Relaxed structures from a DFT study of an adatom of C on free-standing monolayer h-BN

They can include metastable forms and reference structures, such as a clean host or a free molecule. Learned potentials proposed many of the starting structures, and made any amorphous part.

A slab (B81CN81, charge +2), relaxed in r2SCAN+rVV10:
163
Lattice="22.4948 0 0 -11.2474 19.4811 0 0 0 16" pbc="T T F"
B 10.006 0.003 7.039
B 12.496 0.002 7.02
B 14.987 0.003 7.046
N 10.001 1.444 7.023
N 12.498 1.444 7.003
N 14.994 1.444 7.025
B 8.759 2.17 7.042
B 11.25 2.168 7.002
B 13.743 2.167 7.002
B 16.234 2.17 7.043
N 8.752 3.609 7.026
N 11.249 3.608 6.99
N 13.747 3.608 6.989
N 16.244 3.609 7.023
B 7.51 4.335 7.05
B 10.003 4.332 7.001
B 12.497 4.33 6.984
B 14.991 4.333 6.998
B 17.485 4.337 7.044
N 7.502 5.773 7.036
N 10 5.772 6.998
N 12.498 5.772 6.982
N 14.996 5.772 6.992
N 17.494 5.774 7.027
B 8.753 6.494 7.016
B 11.249 6.493 6.992
B 13.746 6.493 6.988
B 16.242 6.496 7.006
B 18.738 6.5 7.047
N -3.75 7.937 7.037
N 6.251 7.936 7.05
N 8.75 7.936 7.022
N 11.249 7.935 7.005
N 13.747 7.935 7
N 16.246 7.936 7.011
B -5.001 8.658 7.027
B 7.502 8.656 7.041
B 10 8.654 7.023
B 12.498 8.652 7.013
B 14.996 8.655 7.014
N -4.998 10.1 7.04
N -2.499 10.101 7.05
N 12.498 10.098 7.044
N 14.997 10.098 7.038
N 1.251 16.595 7.047
B 0.003 17.317 7.045
N 0.002 18.76 7.03
N 2.498 18.76 7.034
B 7.519 0.006 7.108
B 17.473 0.005 7.121
N 7.504 1.445 7.089
N 17.491 1.445 7.095
B 6.271 2.176 7.128
B 18.723 2.178 7.133
N 6.254 3.61 7.098
N 18.741 3.611 7.095
B 5.016 4.341 7.125
B 19.98 4.346 7.12
N -2.503 5.776 7.085
N 0 5.771 7.145
N 2.502 5.771 7.146
N 5.003 5.774 7.093
B -1.255 6.501 7.1
B 1.253 6.5 7.13
B 3.757 6.5 7.105
B 6.257 6.498 7.057
N -1.25 7.936 7.073
N 1.251 7.934 7.094
N 3.752 7.935 7.08
B -2.501 8.66 7.052
B 0 8.66 7.077
B 2.503 8.66 7.081
B 5.003 8.658 7.063
N 0.001 10.099 7.063
N 2.501 10.099 7.068
N 5.001 10.1 7.064
N 7.5 10.099 7.057
N 9.999 10.098 7.051
B -3.749 10.82 7.051
B -1.249 10.822 7.057
B 1.252 10.822 7.064
B 3.751 10.822 7.067
B 6.25 10.819 7.069
B 8.749 10.813 7.071
B 11.248 10.81 7.068
B 13.748 10.811 7.061
B 16.248 10.815 7.053
N -6.247 12.261 7.087
N -3.749 12.265 7.068
N -1.249 12.265 7.058
N 1.252 12.265 7.06
N 3.752 12.265 7.071
N 6.251 12.264 7.09
N 8.749 12.261 7.11
N 11.248 12.26 7.12
N 13.748 12.26 7.109
B -4.995 12.979 7.093
B -2.497 12.985 7.068
B 0.001 12.987 7.058
B 2.501 12.986 7.066
B 4.999 12.983 7.088
B 7.497 12.978 7.119
B 9.996 12.967 7.145
B 12.498 12.963 7.149
B 15.002 12.968 7.124
N -4.998 14.429 7.127
N -2.499 14.43 7.079
N 0.001 14.43 7.057
N 2.502 14.43 7.065
N 5.002 14.43 7.102
B -3.742 15.148 7.11
B 6.244 15.146 7.14
B -1.246 15.151 7.065
B 1.25 15.152 7.056
B 3.747 15.151 7.081
N -3.747 16.595 7.122
N -1.248 16.595 7.061
N 3.75 16.595 7.076
B -2.49 17.317 7.084
B 2.497 17.317 7.051
B 4.989 17.317 7.103
N -2.494 18.76 7.074
N 4.994 18.76 7.086
B 5.046 0.013 7.239
N 5.008 1.447 7.21
N 19.987 1.448 7.222
N -1.257 3.619 7.194
N 3.756 3.614 7.196
B -0.007 4.346 7.208
B 2.511 4.345 7.207
N -7.493 14.421 7.183
N 7.5 14.428 7.16
N 9.996 14.422 7.215
N 12.498 14.421 7.23
B -6.237 15.137 7.184
B 8.74 15.134 7.221
N -6.244 16.593 7.237
N 6.249 16.596 7.152
B -4.98 17.315 7.177
B 7.48 17.314 7.212
N -4.988 18.76 7.169
N 7.485 18.76 7.195
B 19.944 0.012 7.264
B 3.785 2.193 7.259
B 21.209 2.203 7.265
N 1.251 3.608 7.274
B 11.24 15.107 7.277
B 13.759 15.106 7.254
N 8.747 16.593 7.282
B -7.464 17.298 7.341
N -0.012 1.47 7.414
N 2.51 1.457 7.404
B 1.257 2.2 7.383
N -8.733 16.579 7.379
N 11.24 16.58 7.418
B 9.969 17.293 7.389
N -7.475 18.756 7.369
N 9.967 18.756 7.411
B 2.646 0.074 7.484
B 12.506 17.155 7.493
B 22.334 0.092 7.571
N -9.954 18.741 7.851
C -10.417 19.009 9.018

A slab (B81CN81, charge +2), relaxed in r2SCAN+rVV10:
163
Lattice="22.4948 0 0 -11.2474 19.4811 0 0 0 16" pbc="T T F"
N 9.998 5.774 6.946
B 8.749 6.494 6.95
B 7.507 0.006 7.049
B 9.998 0.005 7.023
N 7.501 1.447 7.021
N 9.998 1.446 6.998
N 12.496 1.447 7.026
B 6.259 2.172 7.04
B 8.751 2.17 6.992
B 11.245 2.17 6.994
B 13.737 2.172 7.045
N 6.252 3.611 7.009
N 8.749 3.61 6.968
N 11.247 3.61 6.97
N 13.745 3.611 7.015
B 5.009 4.337 7.031
B 7.504 4.333 6.975
B 9.998 4.332 6.957
B 12.493 4.334 6.979
B 14.988 4.337 7.036
N 5.002 5.775 7.005
N 7.5 5.774 6.96
N 12.497 5.774 6.964
N 14.995 5.775 7.011
B 3.756 6.5 7.027
B 6.253 6.496 6.977
B 11.247 6.494 6.952
B 13.744 6.496 6.982
B 16.241 6.5 7.031
N 3.751 7.939 7.015
N 6.25 7.938 6.978
N 8.749 7.938 6.958
N 11.248 7.938 6.959
N 13.747 7.938 6.981
N 16.246 7.939 7.019
B -5 8.661 7.036
B 2.502 8.661 7.034
B 5.001 8.658 7.001
B 7.5 8.655 6.977
B 9.998 8.653 6.969
B 12.497 8.655 6.978
B 14.996 8.658 7.003
N -4.999 10.103 7.037
N 2.501 10.103 7.037
N 5 10.102 7.02
N 7.499 10.1 7.007
N 9.998 10.1 7.003
N 12.498 10.1 7.007
N 14.997 10.101 7.02
B -6.247 10.822 7.039
B -3.748 10.825 7.048
B 1.251 10.825 7.048
B 3.75 10.822 7.04
B 6.247 10.815 7.033
B 8.747 10.811 7.03
B 11.25 10.811 7.029
B 13.749 10.815 7.032
N -2.498 18.763 7.039
N 0 18.763 7.041
B 5.018 0.01 7.133
B 12.49 0.006 7.053
B 14.979 0.01 7.138
N 5.004 1.448 7.1
N 14.993 1.448 7.105
B 3.77 2.179 7.136
B 16.226 2.179 7.14
N 3.754 3.612 7.089
N 16.242 3.613 7.094
B 2.515 4.344 7.111
B 17.482 4.345 7.115
N -2.5 5.775 7.126
N 0.002 5.775 7.125
N 2.503 5.777 7.07
N 17.494 5.777 7.074
B -3.754 6.502 7.084
B -1.249 6.503 7.109
B 1.255 6.502 7.082
N -3.749 7.939 7.057
N -1.249 7.938 7.074
N 1.251 7.939 7.055
B -2.5 8.663 7.06
B 0.002 8.663 7.059
N -2.499 10.103 7.05
N 0.001 10.103 7.05
B -1.249 10.825 7.052
N -6.249 12.268 7.066
N -3.75 12.269 7.057
N -1.249 12.269 7.055
N 1.252 12.269 7.059
N 3.751 12.268 7.07
N 6.248 12.262 7.083
N 8.748 12.262 7.093
N 11.249 12.262 7.092
N 13.749 12.262 7.079
B -7.494 12.98 7.097
B -4.997 12.987 7.073
B -2.498 12.99 7.059
B 0.001 12.99 7.06
B 2.499 12.987 7.076
B 4.996 12.98 7.102
B 7.493 12.967 7.125
B 9.999 12.963 7.137
B 12.504 12.967 7.121
N -5 14.434 7.094
N -2.499 14.434 7.064
N 0.002 14.434 7.066
N 2.502 14.434 7.1
B -6.241 15.152 7.135
B -3.745 15.155 7.079
B -1.249 15.155 7.062
B 1.247 15.155 7.083
B 3.743 15.152 7.142
N -3.748 16.599 7.079
N -1.249 16.599 7.056
N 1.251 16.599 7.083
B -4.989 17.321 7.108
B -2.496 17.321 7.057
B -0.001 17.321 7.059
B 2.492 17.321 7.114
N -4.995 18.764 7.094
N 2.497 18.764 7.099
N 2.508 1.45 7.231
N 17.489 1.45 7.233
N 1.256 3.617 7.184
N 18.74 3.618 7.185
B -2.507 4.348 7.189
B 0.009 4.348 7.188
N -7.499 14.432 7.151
N 5.001 14.432 7.157
N 7.494 14.42 7.21
N 9.999 14.422 7.238
N 12.504 14.42 7.204
B -8.736 15.138 7.219
B 6.239 15.138 7.227
N -6.247 16.599 7.155
N 3.75 16.599 7.162
B -7.478 17.32 7.223
B 4.98 17.32 7.229
N -7.489 18.763 7.214
N 4.991 18.764 7.218
B 2.543 0.018 7.285
B 17.454 0.018 7.287
B 1.285 2.199 7.262
B 18.711 2.2 7.263
N -1.249 3.613 7.252
B 8.733 15.102 7.288
B 11.264 15.102 7.283
N -8.745 16.596 7.294
N 6.248 16.597 7.3
N 0.008 1.466 7.399
N 19.988 1.467 7.398
B -1.249 2.205 7.363
N 8.732 16.571 7.448
N 11.267 16.571 7.442
B -9.962 17.305 7.411
B 7.465 17.306 7.416
N -9.98 18.762 7.44
N 7.482 18.763 7.44
B 0.138 0.091 7.519
B 19.859 0.092 7.519
B 10 17.129 7.608
N 9.996 18.811 7.892
C 9.994 18.272 9.054

A slab (B81CN81, charge +2), relaxed in r2SCAN+rVV10:
163
Lattice="22.4948 0 0 -11.2474 19.4811 0 0 0 16" pbc="T T F"
B 11.245 19.478 7.196
N 0 1.328 7.926
N -10.097 18.816 7.927
N 10.097 18.816 7.933
B 2.535 0.038 8.003
B 5.01 0.011 8.044
B 19.959 0.038 8.014
N 2.511 1.45 8.031
N 19.983 1.45 8.043
B 1.301 2.176 8.002
B 21.193 2.176 8.008
N -1.245 3.579 8.018
N 1.245 3.579 8.013
B 0 4.331 8.015
B 2.515 4.333 8.042
N 0 5.752 8.024
N 2.499 5.76 8.046
B -1.253 6.493 8.036
B 1.253 6.493 8.033
N -1.25 7.926 8.033
N 1.25 7.926 8.032
B -2.502 8.657 8.047
B 0 8.656 8.026
B 2.502 8.657 8.046
N -2.5 10.097 8.037
N 0 10.096 8.02
N 2.5 10.097 8.039
B -1.251 10.822 8.022
B 1.25 10.822 8.024
N -3.753 12.267 8.039
N -1.251 12.265 8.015
N 1.251 12.265 8.019
N 3.753 12.267 8.047
B -5.001 12.986 8.05
B -2.501 12.987 8.024
B 0 12.987 8.016
B 2.5 12.987 8.031
N -5.008 14.435 8.037
N -2.504 14.433 8.023
N 0 14.432 8.021
N 2.504 14.433 8.032
B -6.251 15.149 8.04
B -3.751 15.152 8.031
B -1.25 15.153 8.028
B 1.25 15.153 8.033
B 3.75 15.152 8.043
N -8.77 16.613 8.024
N -6.266 16.604 8.028
N -3.758 16.6 8.037
N -1.253 16.597 8.045
N 6.265 16.604 8.044
N 8.77 16.613 8.035
B -7.496 17.315 8.019
B -4.998 17.32 8.037
B 7.496 17.315 8.033
B 10.013 17.266 8.019
B 12.482 17.266 8.014
N -7.525 18.769 8.015
N -5.009 18.764 8.049
N 7.525 18.769 8.03
B 7.504 0.005 8.071
B 9.999 0.002 8.092
B 12.495 0.002 8.098
B 14.991 0.004 8.087
B 17.484 0.011 8.061
N 5.003 1.446 8.064
N 7.5 1.445 8.091
N 9.998 1.444 8.115
N 12.497 1.444 8.121
N 14.995 1.445 8.107
N 17.492 1.446 8.083
B 3.786 2.185 8.059
B 6.267 2.173 8.086
B 8.756 2.169 8.113
B 11.247 2.167 8.13
B 13.739 2.169 8.125
B 16.228 2.173 8.104
B 18.709 2.185 8.075
N 3.754 3.609 8.063
N 6.252 3.609 8.099
N 8.75 3.608 8.13
N 11.247 3.608 8.147
N 13.745 3.608 8.142
N 16.243 3.609 8.117
N 18.741 3.609 8.079
B 5.016 4.34 8.085
B 7.508 4.335 8.121
B 10.001 4.332 8.147
B 14.987 4.335 8.136
B 17.479 4.34 8.102
B 19.98 4.333 8.052
N -2.499 5.76 8.054
N 5.001 5.772 8.089
N 7.5 5.773 8.13
N 14.995 5.773 8.142
N 17.493 5.772 8.103
B 3.756 6.496 8.068
B 6.256 6.498 8.112
B 8.752 6.495 8.148
B 16.239 6.498 8.124
B 18.739 6.496 8.077
N -3.749 7.932 8.072
N 3.749 7.932 8.067
N 6.249 7.936 8.114
N 16.245 7.936 8.12
B 5.002 8.658 8.089
B 7.501 8.657 8.132
B 14.994 8.657 8.135
B 17.493 8.658 8.092
N -5 10.1 8.08
N 5 10.1 8.082
N 7.499 10.1 8.126
N 14.996 10.1 8.124
B -3.751 10.822 8.051
B 3.751 10.822 8.056
B 6.25 10.82 8.099
B 8.748 10.814 8.134
B 11.247 10.811 8.147
B 13.747 10.814 8.131
B 16.245 10.82 8.094
N -6.253 12.268 8.076
N 6.253 12.268 8.086
N 8.749 12.263 8.118
N 11.247 12.262 8.131
N 13.746 12.263 8.112
B 5.001 12.986 8.061
B 7.5 12.98 8.094
B 9.996 12.967 8.118
B 12.498 12.967 8.114
B 14.995 12.98 8.084
N -7.508 14.437 8.06
N 5.008 14.435 8.051
N 7.508 14.437 8.072
N 9.999 14.425 8.096
N 12.496 14.425 8.091
B 6.251 15.149 8.055
B 8.752 15.136 8.07
B 11.247 15.11 8.086
B 13.743 15.136 8.06
N 1.252 16.597 8.05
N 3.758 16.6 8.051
N 11.247 16.581 8.051
B -2.499 17.319 8.051
B 0 17.318 8.06
B 2.499 17.319 8.061
B 4.997 17.32 8.053
N -2.503 18.762 8.072
N 0 18.761 8.085
N 2.503 18.762 8.083
N 5.009 18.764 8.066
B 12.494 4.332 8.153
N 9.998 5.772 8.157
N 12.496 5.772 8.162
B 11.247 6.493 8.164
B 13.743 6.495 8.155
N 8.748 7.936 8.151
N 11.247 7.936 8.166
N 13.746 7.936 8.155
B 9.998 8.654 8.159
B 12.496 8.654 8.16
N 9.998 10.099 8.152
N 12.497 10.099 8.151
C 0.001 0.003 8.804

A slab (B81CN81, net moment 2 μB), relaxed in r2SCAN+rVV10:
163
Lattice="22.4948 0 0 -11.2474 19.4811 0 0 0 16" pbc="T T F"
N 11.247 3.608 7.047
B 12.497 4.33 7.046
N 9.998 5.772 7.045
N 12.497 5.772 7.037
N 14.997 5.773 7.048
B 11.247 6.493 7.038
B 13.747 6.494 7.037
N -3.749 7.937 7.05
N 8.748 7.936 7.047
N 11.248 7.936 7.036
N 13.747 7.937 7.031
N 16.247 7.937 7.036
B -4.998 8.658 7.037
B -2.499 8.658 7.048
B 9.998 8.657 7.044
B 12.498 8.658 7.036
B 14.997 8.658 7.032
N -4.998 10.101 7.029
N -2.499 10.101 7.032
N 0.001 10.101 7.039
N 2.5 10.101 7.048
N 12.498 10.101 7.044
N 14.997 10.101 7.034
B -6.248 10.823 7.034
B -3.749 10.823 7.028
B -1.249 10.823 7.031
B 1.25 10.823 7.04
B 13.748 10.822 7.047
N -6.248 12.266 7.044
N -3.749 12.266 7.029
N -1.249 12.266 7.025
N 1.25 12.266 7.035
B -4.998 12.988 7.042
B -2.499 12.987 7.029
B 0 12.987 7.03
B 2.5 12.987 7.046
N -2.499 14.43 7.035
N 0.001 14.43 7.033
B -1.249 15.152 7.036
B 1.25 15.152 7.044
N -1.249 16.595 7.043
B 0 17.317 7.047
B 7.499 0 7.09
B 9.997 0 7.058
B 12.495 0.001 7.059
B 14.992 0.001 7.094
N 7.499 1.443 7.093
N 9.998 1.443 7.058
N 12.497 1.443 7.057
N 14.995 1.444 7.089
B 6.249 2.165 7.12
B 8.748 2.165 7.072
B 11.247 2.165 7.053
B 13.745 2.166 7.066
B 16.243 2.167 7.11
N 6.25 3.608 7.109
N 8.748 3.608 7.067
N 13.747 3.608 7.056
N 16.246 3.609 7.091
N 18.745 3.61 7.142
B -2.498 4.33 7.146
B 5 4.329 7.122
B 7.499 4.329 7.08
B 9.998 4.329 7.052
B 14.996 4.33 7.064
B 17.495 4.331 7.102
N -2.499 5.772 7.104
N 0.001 5.774 7.124
N 2.501 5.774 7.118
N 5 5.773 7.096
N 7.499 5.772 7.068
N 17.496 5.773 7.073
B -3.748 6.494 7.075
B -1.249 6.494 7.098
B 1.251 6.494 7.105
B 3.75 6.494 7.095
B 6.249 6.493 7.074
B 8.748 6.493 7.052
B 16.246 6.494 7.051
N -1.249 7.937 7.065
N 1.25 7.937 7.073
N 3.75 7.937 7.071
N 6.249 7.936 7.061
B 0.001 8.658 7.059
B 2.5 8.658 7.063
B 4.999 8.658 7.061
B 7.499 8.657 7.054
N 4.999 10.101 7.054
N 7.498 10.1 7.057
N 9.998 10.1 7.053
B 3.749 10.822 7.051
B 6.248 10.821 7.06
B 8.748 10.821 7.064
B 11.248 10.821 7.06
N 3.749 12.266 7.052
N 6.248 12.264 7.071
N 8.748 12.264 7.085
N 11.248 12.264 7.085
N 13.748 12.265 7.067
B -7.497 12.988 7.068
B 4.999 12.986 7.07
B 7.497 12.982 7.092
B 9.998 12.983 7.106
B 12.499 12.985 7.095
N -7.498 14.431 7.095
N -4.998 14.43 7.057
N 2.5 14.43 7.052
N 4.999 14.43 7.086
N 7.496 14.426 7.121
N 9.998 14.427 7.147
N 12.499 14.428 7.134
B 6.247 15.149 7.119
B -8.746 15.152 7.137
B -6.247 15.152 7.089
B -3.749 15.152 7.052
B 3.749 15.151 7.075
N -6.247 16.595 7.115
N -3.748 16.595 7.066
N 1.25 16.595 7.05
N 3.749 16.595 7.086
N 6.248 16.595 7.146
B -4.997 17.317 7.097
B -2.499 17.317 7.057
B 2.498 17.317 7.069
B 4.996 17.317 7.12
N -4.996 18.76 7.111
N -2.499 18.76 7.065
N 0 18.76 7.051
N 2.498 18.76 7.072
N 4.994 18.76 7.123
B 5.002 0.001 7.152
B 17.484 0.004 7.163
N 5.001 1.444 7.159
N 17.493 1.445 7.153
N 19.992 1.447 7.246
B 3.751 2.165 7.194
B 18.742 2.17 7.18
N -1.249 3.609 7.191
N 1.253 3.613 7.192
N 3.751 3.609 7.161
B 0.003 4.331 7.172
B 2.502 4.331 7.158
B 8.746 15.14 7.159
B 11.251 15.145 7.174
N -8.746 16.595 7.183
N 8.744 16.585 7.21
N 11.25 16.589 7.241
B -7.495 17.317 7.164
B 7.493 17.313 7.196
N -7.492 18.759 7.186
N 7.488 18.76 7.212
B 2.507 0 7.258
B 19.955 0.021 7.291
N 2.504 1.445 7.257
N 0.006 1.459 7.329
B -1.241 2.169 7.266
B 1.254 2.171 7.262
B -9.989 17.321 7.26
B 9.996 17.271 7.289
N -9.981 18.756 7.326
N 9.968 18.742 7.426
B 0.04 0.022 7.546
C 10.338 18.954 8.975

A slab (B81CN81, net moment 2 μB), relaxed in r2SCAN+rVV10:
163
Lattice="22.4948 0 0 -11.2474 19.4811 0 0 0 16" pbc="T T F"
B 2.507 0.001 7.131
B 5.002 0 7.112
B 7.5 0 7.104
B 9.998 0 7.103
B 12.496 0 7.106
B 14.994 0.001 7.115
B 17.489 0.002 7.135
N 0.004 1.449 7.145
N 2.502 1.444 7.125
N 5.001 1.443 7.107
N 7.499 1.443 7.099
N 9.998 1.443 7.099
N 12.497 1.443 7.102
N 14.995 1.443 7.111
N 17.494 1.444 7.128
N 19.992 1.449 7.146
B -1.249 2.168 7.141
B 1.255 2.17 7.125
B 3.752 2.166 7.11
B 6.25 2.165 7.099
B 8.749 2.165 7.095
B 11.247 2.165 7.097
B 13.746 2.165 7.103
B 16.244 2.166 7.115
B 18.741 2.17 7.128
N -1.249 3.607 7.114
N 1.252 3.61 7.104
N 3.751 3.608 7.097
N 6.25 3.608 7.09
N 8.749 3.608 7.088
N 11.247 3.608 7.09
N 13.746 3.608 7.095
N 16.245 3.608 7.102
N 18.744 3.61 7.108
B -2.5 4.33 7.105
B 0.001 4.33 7.103
B 2.502 4.331 7.094
B 5 4.33 7.088
B 7.499 4.329 7.085
B 9.998 4.329 7.085
B 12.497 4.329 7.088
B 14.996 4.33 7.094
B 17.494 4.331 7.099
N -2.499 5.772 7.09
N 0 5.772 7.089
N 2.5 5.773 7.083
N 5 5.772 7.079
N 7.499 5.772 7.076
N 9.998 5.772 7.077
N 12.497 5.772 7.08
N 14.996 5.772 7.084
N 17.496 5.773 7.088
B -3.749 6.494 7.086
B -1.249 6.494 7.086
B 1.25 6.494 7.082
B 3.75 6.494 7.078
B 6.249 6.494 7.075
B 8.748 6.493 7.074
B 11.248 6.493 7.075
B 13.747 6.494 7.079
B 16.246 6.494 7.083
N -3.749 7.937 7.08
N -1.249 7.937 7.079
N 1.25 7.937 7.076
N 3.75 7.937 7.073
N 6.249 7.936 7.07
N 8.748 7.936 7.069
N 11.248 7.936 7.07
N 13.747 7.936 7.074
N 16.246 7.937 7.078
B -4.999 8.658 7.078
B -2.499 8.658 7.079
B 0 8.658 7.078
B 2.5 8.658 7.075
B 4.999 8.658 7.071
B 7.499 8.658 7.069
B 9.998 8.657 7.069
B 12.497 8.658 7.072
B 14.997 8.658 7.075
N -4.998 10.101 7.078
N -2.499 10.101 7.079
N 0 10.101 7.078
N 2.5 10.101 7.075
N 4.999 10.101 7.072
N 7.498 10.1 7.07
N 9.998 10.1 7.07
N 12.498 10.1 7.072
N 14.997 10.101 7.075
B -6.248 10.822 7.079
B -3.749 10.823 7.081
B -1.249 10.823 7.081
B 1.25 10.823 7.079
B 3.749 10.822 7.076
B 6.249 10.821 7.074
B 8.748 10.821 7.074
B 11.248 10.821 7.075
B 13.747 10.821 7.076
N -6.248 12.265 7.084
N -3.749 12.266 7.085
N -1.249 12.266 7.085
N 1.25 12.266 7.083
N 3.749 12.265 7.082
N 6.248 12.264 7.082
N 8.748 12.264 7.083
N 11.248 12.264 7.083
N 13.748 12.264 7.083
B -7.498 12.986 7.089
B -4.998 12.987 7.089
B -2.499 12.987 7.089
B 0 12.987 7.088
B 2.499 12.987 7.087
B 4.999 12.986 7.088
B 7.498 12.984 7.089
B 9.998 12.984 7.093
B 12.498 12.984 7.09
N -7.498 14.43 7.099
N -4.998 14.43 7.096
N -2.499 14.43 7.095
N 0 14.43 7.094
N 2.5 14.43 7.095
N 4.999 14.43 7.099
N 7.497 14.427 7.104
N 9.998 14.427 7.113
N 12.499 14.427 7.103
B 8.746 15.145 7.121
B 11.25 15.145 7.12
B -8.747 15.15 7.11
B -6.248 15.151 7.103
B -3.749 15.152 7.099
B -1.249 15.152 7.097
B 1.25 15.152 7.098
B 3.749 15.151 7.102
B 6.248 15.15 7.111
N -8.747 16.595 7.124
N -6.248 16.595 7.11
N -3.749 16.595 7.104
N -1.249 16.595 7.102
N 1.25 16.595 7.103
N 3.749 16.595 7.11
N 6.249 16.595 7.125
N 8.745 16.588 7.145
N 11.251 16.589 7.143
B -9.994 17.314 7.145
B -7.496 17.316 7.119
B -4.998 17.316 7.108
B -2.499 17.316 7.104
B 0 17.316 7.104
B 2.499 17.316 7.108
B 4.997 17.316 7.12
B 7.495 17.314 7.147
N -9.99 18.759 7.147
N -7.495 18.759 7.119
N -4.997 18.759 7.108
N -2.499 18.759 7.104
N 0 18.759 7.105
N 2.498 18.759 7.11
N 4.996 18.76 7.122
N 7.491 18.759 7.149
B 0.032 0.018 7.208
B 19.964 0.018 7.208
B 9.998 17.279 7.207
N 9.998 18.759 7.252
C 10.003 18.755 8.931

A slab (B81CN81, net moment 2 μB), relaxed in r2SCAN+rVV10:
163
Lattice="22.4948 0 0 -11.2474 19.4811 0 0 0 16" pbc="T T F"
N 3.745 12.262 6.842
B 2.494 12.983 6.847
N 2.494 14.427 6.835
B 1.244 15.149 6.847
B 3.743 15.148 6.846
N 1.245 16.593 6.842
B 7.502 0.001 6.891
B 9.999 0.001 6.861
B 12.496 0.001 6.879
N 5.009 1.447 6.948
N 7.504 1.445 6.865
N 10.002 1.444 6.862
N 12.502 1.444 6.908
B 6.256 2.168 6.885
B 8.753 2.167 6.859
B 11.252 2.166 6.893
N 3.758 3.614 6.948
N 6.255 3.611 6.864
N 8.754 3.61 6.862
N 11.254 3.609 6.916
B 5.006 4.334 6.886
B 7.505 4.333 6.859
B 10.004 4.332 6.896
N 2.503 5.776 6.948
N 5.003 5.776 6.865
N 7.504 5.776 6.862
N 10.004 5.775 6.918
B 3.752 6.496 6.891
B 6.253 6.497 6.859
B 8.754 6.497 6.896
N 3.75 7.938 6.875
N 6.252 7.94 6.862
N 8.753 7.941 6.916
B 2.497 8.655 6.901
B 5 8.659 6.861
B 7.502 8.662 6.893
N 2.496 10.098 6.878
N 4.998 10.101 6.856
N 7.501 10.105 6.908
B 1.245 10.819 6.901
B 3.746 10.819 6.855
B 6.249 10.821 6.879
N 1.245 12.262 6.875
N 6.247 12.263 6.882
B -0.006 12.984 6.899
B 4.995 12.983 6.856
N -0.006 14.428 6.875
N 4.993 14.426 6.859
B 6.241 15.144 6.933
B -1.256 15.15 6.9
N -1.254 16.593 6.878
N 3.743 16.592 6.859
B -2.504 17.316 6.9
B -0.004 17.315 6.855
B 2.494 17.315 6.856
B 4.989 17.314 6.933
N -4.994 18.76 6.947
N -2.498 18.759 6.875
N -0.001 18.759 6.856
N 2.496 18.759 6.882
B 5.01 0.004 6.997
B 14.991 0 6.952
N 15.002 1.442 7.009
B 3.764 2.173 7.02
B 13.752 2.164 6.974
N 13.753 3.607 7.011
B 2.509 4.337 6.997
B 12.503 4.33 6.975
N 12.502 5.773 7.003
B 1.249 6.489 7.001
B 11.253 6.497 6.973
N 1.247 7.932 6.958
N 11.251 7.94 7.003
B -0.003 8.653 6.994
B 10.002 8.663 6.975
N -2.502 10.097 7.043
N -0.004 10.097 6.955
N 10 10.107 7.011
B -1.254 10.819 6.983
B 8.751 10.827 6.973
N -3.754 12.265 7.042
N -1.255 12.263 6.951
N 8.75 12.271 7.009
B -2.505 12.986 6.983
B 7.495 12.982 6.951
N -2.505 14.429 6.955
N 7.491 14.423 6.978
B -3.755 15.152 6.993
N -3.754 16.595 6.958
N 6.236 16.587 6.984
B -5.004 17.318 7
N 4.989 18.757 6.979
B 16.252 2.16 7.125
N 1.263 3.621 7.124
B 15.003 4.326 7.086
N 0.001 5.764 7.105
N 15.001 5.769 7.099
B -1.248 6.486 7.129
B 13.751 6.494 7.061
B 16.252 6.488 7.137
N -3.747 7.929 7.129
N -1.25 7.929 7.067
N 13.749 7.938 7.081
N 16.248 7.933 7.129
B -4.997 8.655 7.123
B -2.5 8.653 7.082
B 12.5 8.662 7.06
B 14.998 8.659 7.114
N -5.001 10.1 7.106
N 12.497 10.106 7.098
N 14.995 10.105 7.129
B -6.251 10.826 7.123
B -3.752 10.821 7.065
B 11.248 10.829 7.085
B 13.745 10.83 7.137
N -6.254 12.271 7.128
B -5.004 12.99 7.081
B 9.997 12.995 7.125
N -5.005 14.433 7.066
B 8.733 15.135 7.138
B -6.255 15.157 7.129
N -6.255 16.6 7.105
N -7.48 18.765 7.124
B 6.226 19.476 7.139
N 17.5 1.435 7.225
N 2.528 1.459 7.2
N 16.252 3.602 7.151
B 0.005 4.322 7.201
B 17.505 4.316 7.214
N -2.494 5.758 7.202
N 17.502 5.762 7.181
B -3.744 6.484 7.174
N 11.245 12.274 7.15
N 13.741 12.276 7.181
B -7.504 12.997 7.173
B 12.491 13.002 7.214
N -7.508 14.442 7.202
N 9.993 14.438 7.224
B -7.502 17.324 7.201
B 7.469 17.299 7.177
B 2.545 0.016 7.296
B 1.286 2.196 7.296
N 18.755 3.589 7.311
B -2.489 4.313 7.297
N 12.486 14.448 7.31
B -8.756 15.169 7.297
N 8.714 16.567 7.266
N 7.457 18.744 7.266
B 18.758 2.144 7.381
N -1.239 3.587 7.358
B 11.236 15.173 7.381
N -8.76 16.614 7.358
N 20.001 1.409 7.615
N 0.075 1.5 7.643
B -1.221 2.149 7.58
N 11.221 16.616 7.615
B -9.996 17.349 7.58
N -9.91 18.796 7.643
B 9.909 17.237 7.688
B 8.635 19.444 7.688
B 0.306 0.176 8.168
N 9.688 18.581 8.216
C 10.558 19.083 9.165
